Relaxed structures from a DFT study of Ti(OMe)4 adsorbed on bare Ir(111)

They can include metastable forms and reference structures, such as a clean host or a free molecule. Learned potentials proposed many of the starting structures, and made any amorphous part.

A slab (C4H12Ir64O4Ti), relaxed in r2SCAN+rVV10 with the first 32 atoms held:
85
Lattice="10.8437 0 0 -5.4218 9.3909 0 0 0 31" pbc="T T F"
Ir 0 1.565 5
Ir 2.711 1.565 5
Ir 5.422 1.565 5
Ir 8.133 1.565 5
Ir -1.355 3.913 5
Ir 1.355 3.913 5
Ir 4.066 3.913 5
Ir 6.777 3.913 5
Ir -2.711 6.261 5
Ir 0 6.261 5
Ir 2.711 6.261 5
Ir 5.422 6.261 5
Ir -4.066 8.608 5
Ir -1.355 8.608 5
Ir 1.355 8.608 5
Ir 4.066 8.608 5
Ir 1.355 0.783 7.213
Ir 4.066 0.783 7.213
Ir 6.777 0.783 7.213
Ir 9.488 0.783 7.213
Ir 0 3.13 7.213
Ir 2.711 3.13 7.213
Ir 5.422 3.13 7.213
Ir 8.133 3.13 7.213
Ir -1.355 5.478 7.213
Ir 1.355 5.478 7.213
Ir 4.066 5.478 7.213
Ir 6.777 5.478 7.213
Ir -2.711 7.826 7.213
Ir 0 7.826 7.213
Ir 2.711 7.826 7.213
Ir 5.422 7.826 7.213
Ir 0.003 0 9.383
Ir 8.137 -0.001 9.383
Ir 1.36 2.346 9.381
Ir 4.077 2.348 9.388
Ir 9.488 2.333 9.358
Ir 6.785 2.364 9.415
Ir -2.698 4.696 9.429
Ir 0.004 4.702 9.398
Ir 2.714 4.692 9.394
Ir 5.453 4.685 9.424
Ir -4.053 7.032 9.402
Ir -1.354 7.029 9.433
Ir 1.336 7.026 9.424
Ir 4.07 7.035 9.382
Ir -2.702 9.387 9.383
Ir 0.007 9.388 9.383
Ir -4.08 8.643 11.546
Ir 8.152 1.536 11.551
Ir 0 1.564 11.56
Ir 2.718 1.567 11.558
Ir 5.418 1.562 11.559
Ir -1.309 3.854 11.58
Ir 1.385 3.887 11.555
Ir 4.066 3.907 11.565
Ir 6.785 3.899 11.647
Ir 2.727 6.264 11.562
Ir 5.39 6.283 11.555
Ir -2.752 6.351 11.631
Ir 1.36 8.619 11.561
Ir 4.066 8.608 11.56
Ir -1.337 8.652 11.554
Ir 0.026 6.249 11.662
O 7.176 3.901 13.703
Ti -1.814 4.735 13.792
O -0.214 5.961 13.756
O -2.823 6.397 13.75
H -1.65 8.053 14.203
H 1.53 4.964 14.299
H -3.421 8.29 14.283
H 5.744 5.204 14.45
H 5.315 3.473 14.472
H 1.557 6.738 14.469
C -2.604 7.588 14.484
C 6.129 4.19 14.612
C 0.936 5.843 14.58
H -0.295 1.944 14.958
H 8.789 1.819 15.147
O -1.291 3.735 15.192
C -1.163 2.362 15.479
H 6.525 4.104 15.63
H 0.608 5.74 15.617
H -2.588 7.337 15.55
H -1.038 2.226 16.557

A slab (C4H12Ir64O4Ti), relaxed in r2SCAN+rVV10 with the first 32 atoms held:
85
Lattice="10.8437 0 0 -5.4218 9.3909 0 0 0 31" pbc="T T F"
Ir 0 1.565 5
Ir 2.711 1.565 5
Ir 5.422 1.565 5
Ir 8.133 1.565 5
Ir -1.355 3.913 5
Ir 1.355 3.913 5
Ir 4.066 3.913 5
Ir 6.777 3.913 5
Ir -2.711 6.261 5
Ir 0 6.261 5
Ir 2.711 6.261 5
Ir 5.422 6.261 5
Ir -4.066 8.608 5
Ir -1.355 8.608 5
Ir 1.355 8.608 5
Ir 4.066 8.608 5
Ir 1.355 0.783 7.213
Ir 4.066 0.783 7.213
Ir 6.777 0.783 7.213
Ir 9.488 0.783 7.213
Ir 0 3.13 7.213
Ir 2.711 3.13 7.213
Ir 5.422 3.13 7.213
Ir 8.133 3.13 7.213
Ir -1.355 5.478 7.213
Ir 1.355 5.478 7.213
Ir 4.066 5.478 7.213
Ir 6.777 5.478 7.213
Ir -2.711 7.826 7.213
Ir 0 7.826 7.213
Ir 2.711 7.826 7.213
Ir 5.422 7.826 7.213
Ir -1.348 2.343 9.373
Ir 1.362 2.347 9.377
Ir 4.07 2.345 9.375
Ir 6.784 2.342 9.381
Ir -2.702 4.693 9.381
Ir 0.013 4.709 9.409
Ir 2.709 4.709 9.411
Ir 5.424 4.694 9.381
Ir -4.062 7.041 9.375
Ir -1.334 7.038 9.408
Ir 4.053 7.038 9.412
Ir -5.418 9.385 9.377
Ir -2.704 9.387 9.378
Ir 0.014 9.375 9.408
Ir 2.706 9.373 9.41
Ir 1.358 7.042 9.463
Ir 5.415 1.589 11.545
Ir 8.151 1.583 11.544
Ir -1.361 3.889 11.544
Ir 4.087 3.882 11.546
Ir -2.734 6.255 11.546
Ir 5.459 6.259 11.547
Ir 0.006 1.561 11.56
Ir 2.711 1.563 11.558
Ir 1.361 3.872 11.555
Ir 6.786 3.909 11.557
Ir -4.064 8.61 11.558
Ir -1.389 8.628 11.553
Ir 4.104 8.623 11.557
Ir -0.058 6.226 11.665
Ir 2.791 6.213 11.664
Ir 1.355 8.677 11.668
O 2.952 6.083 13.804
O -0.286 6.192 13.807
O 1.266 8.91 13.809
Ti 1.372 7.047 13.962
H 8.097 0.989 14.175
H -0.816 4.229 14.194
H 4.947 6.149 14.308
H 6.394 1.456 14.423
H 4.183 4.539 14.368
H -2.095 5.448 14.432
C 7.122 0.649 14.545
C -1.028 5.243 14.555
C 4.034 5.604 14.576
H 7.205 0.36 15.596
H -0.735 5.333 15.604
H 3.784 5.764 15.628
O 1.404 7.045 15.792
H -0.247 8.119 16.448
C 0.606 7.545 16.831
H 0.222 6.72 17.442
H 1.199 8.196 17.483

A slab (C4H12Ir64O4Ti), relaxed in rev-vdW-DF2 with the first 32 atoms held:
85
Lattice="10.9141 0 0 -5.4571 9.4519 0 0 0 31.2015" pbc="T T F"
Ir 0 1.575 5.032
Ir 2.729 1.575 5.032
Ir 5.457 1.575 5.032
Ir 8.186 1.575 5.032
Ir -1.364 3.938 5.032
Ir 1.364 3.938 5.032
Ir 4.092 3.938 5.032
Ir 6.821 3.938 5.032
Ir -2.729 6.302 5.032
Ir 0 6.302 5.032
Ir 2.729 6.302 5.032
Ir 5.457 6.302 5.032
Ir -4.092 8.664 5.032
Ir -1.364 8.664 5.032
Ir 1.364 8.664 5.032
Ir 4.092 8.664 5.032
Ir 1.364 0.788 7.26
Ir 4.092 0.788 7.26
Ir 6.821 0.788 7.26
Ir 9.55 0.788 7.26
Ir 0 3.15 7.26
Ir 2.729 3.15 7.26
Ir 5.457 3.15 7.26
Ir 8.186 3.15 7.26
Ir -1.364 5.514 7.26
Ir 1.364 5.514 7.26
Ir 4.092 5.514 7.26
Ir 6.821 5.514 7.26
Ir -2.729 7.877 7.26
Ir 0 7.877 7.26
Ir 2.729 7.877 7.26
Ir 5.457 7.877 7.26
Ir 0.002 0 9.443
Ir 9.549 2.349 9.419
Ir 1.368 2.362 9.441
Ir 4.102 2.364 9.449
Ir 4.096 7.081 9.442
Ir -2.721 9.449 9.444
Ir 0.006 9.45 9.444
Ir 2.731 9.451 9.443
Ir 6.829 2.38 9.477
Ir -2.717 4.727 9.491
Ir 0.003 4.733 9.46
Ir 2.732 4.723 9.454
Ir 5.488 4.715 9.486
Ir -4.079 7.079 9.463
Ir -1.363 7.075 9.496
Ir 1.344 7.073 9.484
Ir 8.205 1.547 11.626
Ir 0 1.575 11.635
Ir 2.734 1.578 11.634
Ir 5.452 1.572 11.634
Ir 1.392 3.913 11.63
Ir 4.09 3.933 11.641
Ir 2.744 6.303 11.637
Ir 5.424 6.324 11.631
Ir -4.108 8.7 11.621
Ir -1.348 8.71 11.628
Ir 1.369 8.676 11.636
Ir 4.091 8.664 11.636
Ir -1.319 3.881 11.656
Ir 6.828 3.923 11.722
Ir 0.024 6.295 11.73
Ir -2.773 6.393 11.708
O 7.24 3.917 13.785
O -0.22 5.997 13.828
O -2.858 6.426 13.846
Ti -1.818 4.774 13.886
H -1.694 8.098 14.323
H 1.708 5.467 14.418
H -3.479 8.32 14.391
H 5.389 3.426 14.573
H 5.783 5.18 14.584
C -2.653 7.618 14.595
C 6.195 4.163 14.719
C 0.88 6.134 14.719
H 1.24 7.176 14.705
H -0.162 2.093 15.203
O -1.308 3.816 15.328
H 8.998 1.838 15.441
C -1.06 2.479 15.714
H 6.611 4.064 15.736
H 0.542 5.861 15.732
H -2.645 7.354 15.667
H -0.906 2.435 16.804

A slab (C4H12Ir64O4Ti), relaxed in vdW-DF2 with the first 32 atoms held:
85
Lattice="11.2731 0 0 -5.6365 9.7628 0 0 0 32.2276" pbc="T T F"
Ir 0 1.627 5.198
Ir 2.818 1.627 5.198
Ir 5.637 1.627 5.198
Ir 8.455 1.627 5.198
Ir -1.409 4.068 5.198
Ir 1.409 4.068 5.198
Ir 4.227 4.068 5.198
Ir 7.045 4.068 5.198
Ir -2.818 6.509 5.198
Ir 0 6.509 5.198
Ir 2.818 6.509 5.198
Ir 5.637 6.509 5.198
Ir -4.227 8.949 5.198
Ir -1.409 8.949 5.198
Ir 1.409 8.949 5.198
Ir 4.227 8.949 5.198
Ir 1.409 0.814 7.499
Ir 4.227 0.814 7.499
Ir 7.045 0.814 7.499
Ir 9.864 0.814 7.499
Ir 0 3.254 7.499
Ir 2.818 3.254 7.499
Ir 5.637 3.254 7.499
Ir 8.455 3.254 7.499
Ir -1.409 5.695 7.499
Ir 1.409 5.695 7.499
Ir 4.227 5.695 7.499
Ir 7.045 5.695 7.499
Ir -2.818 8.136 7.499
Ir 0 8.136 7.499
Ir 2.818 8.136 7.499
Ir 5.637 8.136 7.499
Ir -0.002 0.003 9.747
Ir 8.454 0.002 9.745
Ir 1.41 2.441 9.743
Ir 9.86 2.431 9.722
Ir 4.228 7.314 9.744
Ir -2.814 9.761 9.747
Ir 0.004 9.761 9.746
Ir 4.235 2.444 9.752
Ir 7.052 2.465 9.787
Ir -2.805 4.884 9.805
Ir -0.004 4.888 9.766
Ir 2.817 4.88 9.759
Ir 5.672 4.869 9.8
Ir -4.213 7.311 9.774
Ir -1.414 7.304 9.812
Ir 1.378 7.302 9.8
Ir -0.005 1.632 12.017
Ir 2.822 1.631 12.014
Ir 5.627 1.622 12.013
Ir 8.477 1.593 12.003
Ir 1.44 4.036 12.007
Ir 4.218 4.064 12.02
Ir 2.837 6.513 12.015
Ir 5.593 6.538 12.01
Ir -4.253 8.999 11.998
Ir -1.391 9.008 12.005
Ir 1.413 8.966 12.015
Ir 4.222 8.95 12.014
Ir -1.357 4.005 12.065
Ir 7.046 4.042 12.112
Ir 0.036 6.506 12.122
Ir -2.875 6.628 12.094
O 7.525 4.026 14.231
Ti -1.882 4.934 14.347
O -0.25 6.149 14.286
O -2.952 6.602 14.316
H -1.809 8.269 14.899
H -3.584 8.481 14.933
H 1.689 5.728 14.958
H 5.719 3.435 15.081
H 6.035 5.192 15.137
C -2.764 7.785 15.129
C 6.486 4.199 15.224
C 0.825 6.341 15.235
H 1.119 7.394 15.242
H -0.352 2.176 15.8
O -1.388 3.982 15.835
H 9.153 2.035 15.944
H 6.941 4.086 16.213
H 0.467 6.041 16.222
H -2.782 7.48 16.179
C -1.245 2.615 16.254
H -1.154 2.585 17.342
